Relaxed structures: R-3m Pt3Te4(0001) on Fm-3m Cu(100)

7 cells of Pt3Te4(0001) on 15 of Cu(100), with [5-4-10] along [03-5]; the film is strained by +1.3% and −2.6% in the plane and +1.4% along its normal. The learned potential PET-MAD placed the film on the substrate, for up to three pairs of terminations. DFT then relaxed up to 6 Å on each side of the interface, with the rest of the substrate held and the rest of the film rigid, and the same atoms of each slab alone.

The interface (105 Cu, 21 Pt and 28 Te atoms), relaxed in r2SCAN+rVV10:
154
Lattice="2.5239 10.0957 0 -10.0957 -2.5239 0 0 0 35.84" pbc="T T F"
Cu -7.572 -0.001 6.742
Cu -5.048 -0.001 6.742
Cu -2.524 -0.001 6.742
Cu -7.572 2.523 6.742
Cu -5.048 2.523 6.742
Cu -2.524 2.523 6.742
Cu 0 2.523 6.742
Cu -7.572 5.047 6.742
Cu -5.048 5.047 6.742
Cu -2.524 5.047 6.742
Cu 0 5.047 6.742
Cu -5.048 7.57 6.742
Cu -2.524 7.57 6.742
Cu 0 7.571 6.742
Cu 2.524 10.094 6.742
Cu -8.834 -1.263 8.46
Cu -6.311 -1.263 8.46
Cu -8.834 1.261 8.46
Cu -6.31 1.261 8.46
Cu -3.787 1.261 8.46
Cu -1.263 1.261 8.46
Cu -6.311 3.784 8.46
Cu -3.787 3.784 8.46
Cu -1.263 3.784 8.46
Cu -6.311 6.308 8.46
Cu -3.787 6.308 8.46
Cu -1.263 6.308 8.46
Cu 1.261 6.308 8.46
Cu -1.263 8.832 8.46
Cu 1.261 8.832 8.46
Cu -7.571 0.001 10.238
Cu -5.047 0.001 10.238
Cu -2.523 0.001 10.238
Cu 0.001 0.001 10.238
Cu -7.571 2.525 10.238
Cu -5.047 2.525 10.238
Cu -2.523 2.525 10.238
Cu 0.001 2.525 10.238
Cu -7.571 5.049 10.238
Cu -5.047 5.049 10.238
Cu -2.523 5.049 10.238
Cu 0.001 5.049 10.238
Cu -5.047 7.573 10.238
Cu -2.523 7.573 10.238
Cu 0.001 7.573 10.238
Cu -8.834 -1.262 11.992
Cu -6.31 -1.262 11.992
Cu -8.834 1.262 11.992
Cu -6.31 1.262 11.992
Cu -3.786 1.262 11.992
Cu -1.262 1.262 11.992
Cu -6.31 3.786 11.992
Cu -3.786 3.786 11.992
Cu -1.262 3.786 11.992
Cu -6.31 6.31 11.992
Cu -3.786 6.31 11.992
Cu -1.262 6.31 11.992
Cu 1.262 6.31 11.992
Cu -1.262 8.834 11.992
Cu 1.262 8.834 11.992
Cu -7.566 0.008 13.784
Cu -5.048 0.002 13.78
Cu -2.531 -0.002 13.778
Cu -0.004 0.004 13.781
Cu -7.566 2.523 13.78
Cu -5.037 2.529 13.785
Cu -2.539 2.524 13.778
Cu -0.004 2.516 13.778
Cu -7.569 5.038 13.783
Cu -2.52 5.047 13.775
Cu -0.013 5.042 13.784
Cu -5.04 5.056 13.782
Cu -5.037 7.566 13.782
Cu -2.527 7.58 13.779
Cu -0.003 7.569 13.774
Cu -8.824 -1.265 15.551
Cu -6.298 -1.253 15.59
Cu -8.845 1.262 15.567
Cu -6.295 1.277 15.58
Cu -3.786 1.254 15.595
Cu -1.295 1.262 15.573
Cu -6.294 3.788 15.577
Cu -3.778 3.816 15.591
Cu -1.278 3.754 15.573
Cu -6.304 6.307 15.569
Cu -3.761 6.312 15.591
Cu -1.271 6.323 15.571
Cu 1.251 6.292 15.564
Cu -1.27 8.837 15.577
Cu 1.255 8.825 15.554
Cu -7.581 0.019 17.281
Cu -0.012 2.49 17.332
Cu -5.053 2.552 17.308
Cu -7.572 5.037 17.278
Cu -0.001 5.02 17.294
Cu -7.567 7.554 17.282
Cu -5.055 7.599 17.322
Cu 0.002 7.552 17.329
Cu -5.054 0.02 17.403
Cu -2.508 -0.016 17.357
Cu -7.579 2.529 17.372
Cu -2.55 2.522 17.401
Cu -2.492 5.047 17.356
Cu -5.038 5.081 17.397
Cu -2.531 7.578 17.396
Te -1.234 8.814 19.483
Te -0.51 0.868 19.638
Te -7.394 0.477 19.733
Te -4.178 2.652 19.697
Te -7.729 4.476 19.725
Te -0.91 4.847 19.676
Te -4.485 6.635 19.652
Pt -5.088 0.551 20.924
Pt -8.694 2.377 20.927
Pt -1.843 2.744 20.897
Pt -5.441 4.555 20.948
Pt -2.191 6.74 20.917
Pt 1.026 8.88 20.932
Pt -8.35 -1.606 20.96
Pt -6.052 -1.502 22.396
Pt -2.799 0.681 22.374
Pt -6.399 2.461 22.401
Pt 0.435 2.831 22.392
Pt -3.136 4.652 22.382
Pt -6.788 6.426 22.41
Pt 0.092 6.803 22.383
Te -7.368 0.381 23.63
Te -0.518 0.75 23.635
Te -4.094 2.574 23.605
Te -7.718 4.326 23.642
Te -0.845 4.723 23.627
Te -4.489 6.503 23.617
Te -1.228 8.688 23.587
Te -8.323 -1.709 26.333
Te -5.078 0.454 26.333
Te -8.684 2.257 26.333
Te -1.833 2.618 26.333
Te -5.439 4.42 26.333
Te -2.193 6.584 26.333
Te 1.052 8.747 26.333
Pt -2.787 0.545 27.733
Pt -6.392 2.347 27.733
Pt 0.458 2.708 27.733
Pt -3.147 4.511 27.733
Pt -6.753 6.314 27.733
Pt 0.098 6.674 27.733
Pt -3.508 8.477 27.733
Te -7.346 0.271 29.154
Te -0.495 0.632 29.154
Te -4.1 2.435 29.154
Te -7.706 4.238 29.154
Te -0.855 4.598 29.154
Te -4.461 6.401 29.154
Te -1.216 8.564 29.154

The strained slab of R-3m Pt3Te4(0001) alone (21 Pt and 28 Te atoms), relaxed in r2SCAN+rVV10:
49
Lattice="2.5239 10.0957 0 -10.0957 -2.5239 0 0 0 23.04" pbc="T T F"
Te -7.369 0.495 6.802
Te -0.519 0.855 6.802
Te -4.124 2.658 6.801
Te -7.73 4.461 6.802
Te -0.879 4.822 6.802
Te -4.485 6.624 6.802
Te -1.24 8.788 6.802
Pt -8.325 -1.592 8.035
Pt -5.08 0.571 8.035
Pt -8.686 2.374 8.035
Pt -1.835 2.734 8.035
Pt -5.441 4.537 8.035
Pt -2.196 6.701 8.035
Pt 1.05 8.864 8.035
Pt -6.053 -1.502 9.512
Pt -2.808 0.661 9.512
Pt -6.414 2.464 9.512
Pt 0.437 2.825 9.512
Pt -3.169 4.627 9.512
Pt -6.775 6.43 9.512
Pt 0.076 6.791 9.512
Te -7.373 0.379 10.752
Te -0.522 0.739 10.753
Te -4.128 2.542 10.752
Te -7.734 4.345 10.752
Te -0.883 4.705 10.752
Te -4.489 6.508 10.753
Te -1.244 8.672 10.753
Te -8.314 -1.699 13.45
Te -5.069 0.465 13.45
Te -8.674 2.268 13.45
Te -1.824 2.628 13.45
Te -5.429 4.431 13.45
Te -2.184 6.594 13.45
Te 1.061 8.758 13.45
Pt -2.777 0.555 14.85
Pt -6.383 2.358 14.85
Pt 0.468 2.718 14.85
Pt -3.138 4.521 14.85
Pt -6.744 6.324 14.85
Pt 0.107 6.684 14.85
Pt -3.498 8.487 14.85
Te -7.336 0.282 16.272
Te -0.485 0.642 16.272
Te -4.091 2.445 16.272
Te -7.697 4.248 16.272
Te -0.846 4.609 16.272
Te -4.452 6.411 16.272
Te -1.207 8.575 16.272

The interface (105 Cu, 21 Pt and 28 Te atoms), relaxed in r2SCAN+rVV10:
154
Lattice="2.5239 10.0957 0 -10.0957 -2.5239 0 0 0 35.84" pbc="T T F"
Cu -7.572 -0.001 6.791
Cu -5.048 -0.001 6.791
Cu -2.524 -0.001 6.791
Cu -7.572 2.523 6.791
Cu -5.048 2.523 6.791
Cu -2.524 2.523 6.791
Cu 0 2.523 6.791
Cu -7.572 5.047 6.791
Cu -5.048 5.047 6.791
Cu -2.524 5.047 6.791
Cu 0 5.047 6.791
Cu -5.048 7.57 6.791
Cu -2.524 7.57 6.791
Cu 0 7.571 6.791
Cu 2.524 10.094 6.791
Cu -8.834 -1.263 8.509
Cu -6.311 -1.263 8.509
Cu -8.834 1.261 8.509
Cu -6.31 1.261 8.509
Cu -3.787 1.261 8.509
Cu -1.263 1.261 8.509
Cu -6.311 3.784 8.509
Cu -3.787 3.784 8.509
Cu -1.263 3.784 8.509
Cu -6.311 6.308 8.509
Cu -3.787 6.308 8.509
Cu -1.263 6.308 8.509
Cu 1.261 6.308 8.509
Cu -1.263 8.832 8.509
Cu 1.261 8.832 8.509
Cu -7.571 0.001 10.287
Cu -5.047 0.001 10.287
Cu -2.523 0.001 10.287
Cu 0.001 0.001 10.287
Cu -7.571 2.525 10.287
Cu -5.047 2.525 10.287
Cu -2.523 2.525 10.287
Cu 0.001 2.525 10.287
Cu -7.571 5.049 10.287
Cu -5.047 5.049 10.287
Cu -2.523 5.049 10.287
Cu 0.001 5.049 10.287
Cu -5.047 7.573 10.287
Cu -2.523 7.573 10.287
Cu 0.001 7.573 10.287
Cu -8.834 -1.262 12.041
Cu -6.31 -1.262 12.041
Cu -8.834 1.262 12.041
Cu -6.31 1.262 12.041
Cu -3.786 1.262 12.041
Cu -1.262 1.262 12.041
Cu -6.31 3.786 12.041
Cu -3.786 3.786 12.041
Cu -1.262 3.786 12.041
Cu -6.31 6.31 12.041
Cu -3.786 6.31 12.041
Cu -1.262 6.31 12.041
Cu 1.262 6.31 12.041
Cu -1.262 8.834 12.041
Cu 1.262 8.834 12.041
Cu -7.577 -0.004 13.826
Cu -5.047 -0.007 13.833
Cu -2.529 0.005 13.838
Cu -0.005 0 13.823
Cu -7.565 2.517 13.824
Cu -5.05 2.517 13.836
Cu -2.522 2.525 13.832
Cu 0.002 2.524 13.834
Cu -5.044 5.042 13.83
Cu -2.524 5.043 13.835
Cu -7.572 5.051 13.825
Cu 0 5.055 13.827
Cu -5.044 7.569 13.826
Cu -2.528 7.574 13.841
Cu -0.001 7.569 13.83
Cu -8.837 -1.284 15.626
Cu -6.334 -1.262 15.636
Cu -6.322 1.23 15.625
Cu -8.83 1.273 15.623
Cu -3.788 1.267 15.634
Cu -1.256 1.268 15.63
Cu -6.316 3.781 15.624
Cu -3.792 3.776 15.626
Cu -1.246 3.794 15.627
Cu -6.31 6.307 15.606
Cu -3.791 6.3 15.631
Cu -1.259 6.312 15.626
Cu 1.285 6.309 15.615
Cu -1.259 8.832 15.63
Cu 1.262 8.837 15.627
Cu -7.608 -0.02 17.424
Cu -5.054 -0.016 17.402
Cu -2.535 0.017 17.368
Cu -7.557 2.5 17.406
Cu -5.043 2.505 17.371
Cu -2.516 2.547 17.418
Cu -0.016 2.527 17.364
Cu -7.58 5.046 17.399
Cu -5.043 5.014 17.391
Cu -2.512 5.053 17.374
Cu 0.023 5.071 17.408
Cu -5.044 7.552 17.418
Cu -2.521 7.559 17.369
Cu 0.004 7.588 17.392
Cu 2.519 10.084 17.417
Te -6.292 6.085 19.553
Te -5.964 2.095 19.732
Te 0.541 6.423 19.713
Te -9.232 -0.063 19.759
Te -2.377 0.283 19.847
Te -2.691 4.245 19.797
Te -3.057 8.213 19.774
Pt -7.252 4.003 21.146
Pt -6.909 0.02 21.18
Pt -0.055 0.379 21.171
Pt -3.677 2.182 21.233
Pt -0.41 4.354 21.213
Pt -4.025 6.142 21.197
Pt -0.788 8.298 21.23
Te -4.637 0.111 22.618
Te -8.207 1.921 22.574
Te -1.36 2.275 22.615
Te -5.002 4.087 22.576
Te -1.728 6.229 22.611
Te -5.348 8.035 22.561
Te 1.54 8.397 22.561
Te -9.201 -0.168 25.236
Te -2.35 0.192 25.236
Te -5.956 1.995 25.236
Te -2.711 4.159 25.236
Te -6.316 5.961 25.236
Te 0.534 6.322 25.236
Te -3.071 8.125 25.236
Pt -6.906 -0.085 26.482
Pt -0.055 0.275 26.482
Pt -3.661 2.078 26.482
Pt -7.267 3.881 26.482
Pt -0.416 4.242 26.482
Pt -4.021 6.044 26.482
Pt -0.776 8.208 26.482
Pt -4.618 0.005 27.963
Pt -8.223 1.808 27.963
Pt -1.373 2.169 27.963
Pt -4.978 3.971 27.963
Pt -1.733 6.135 27.963
Pt -5.339 7.938 27.963
Pt 1.512 8.298 27.963
Te -9.176 -0.278 29.19
Te -2.326 0.083 29.19
Te -5.931 1.886 29.19
Te -2.686 4.049 29.19
Te -6.292 5.852 29.19
Te 0.559 6.213 29.19
Te -3.047 8.015 29.19

The strained slab of R-3m Pt3Te4(0001) alone (21 Pt and 28 Te atoms), relaxed in r2SCAN+rVV10:
49
Lattice="2.5239 10.0957 0 -10.0957 -2.5239 0 0 0 23.04" pbc="T T F"
Te -9.204 -0.087 6.83
Te -2.353 0.274 6.83
Te -5.959 2.077 6.83
Te -2.714 4.24 6.83
Te -6.319 6.043 6.83
Te 0.531 6.404 6.83
Te -3.074 8.206 6.831
Pt -6.913 0.004 8.24
Pt -0.063 0.364 8.24
Pt -3.668 2.167 8.24
Pt -7.274 3.97 8.24
Pt -0.423 4.331 8.24
Pt -4.029 6.133 8.24
Pt -0.784 8.297 8.24
Te -4.623 0.096 9.627
Te -8.229 1.899 9.626
Te -1.378 2.259 9.626
Te -4.984 4.062 9.627
Te -1.739 6.226 9.626
Te -5.345 8.028 9.626
Te 1.506 8.389 9.627
Te -9.174 -0.183 12.317
Te -2.323 0.178 12.317
Te -5.929 1.98 12.317
Te -2.684 4.144 12.317
Te -6.289 5.947 12.317
Te 0.561 6.307 12.317
Te -3.044 8.11 12.317
Pt -6.879 -0.1 13.562
Pt -0.029 0.261 13.562
Pt -3.634 2.063 13.562
Pt -7.24 3.866 13.562
Pt -0.389 4.227 13.562
Pt -3.995 6.03 13.562
Pt -0.75 8.193 13.562
Pt -4.591 -0.009 15.044
Pt -8.197 1.793 15.044
Pt -1.346 2.154 15.044
Pt -4.952 3.957 15.044
Pt -1.707 6.12 15.044
Pt -5.312 7.923 15.044
Pt 1.538 8.283 15.044
Te -9.15 -0.292 16.271
Te -2.299 0.068 16.271
Te -5.904 1.871 16.271
Te -2.659 4.035 16.271
Te -6.265 5.837 16.271
Te 0.586 6.198 16.271
Te -3.02 8.001 16.271
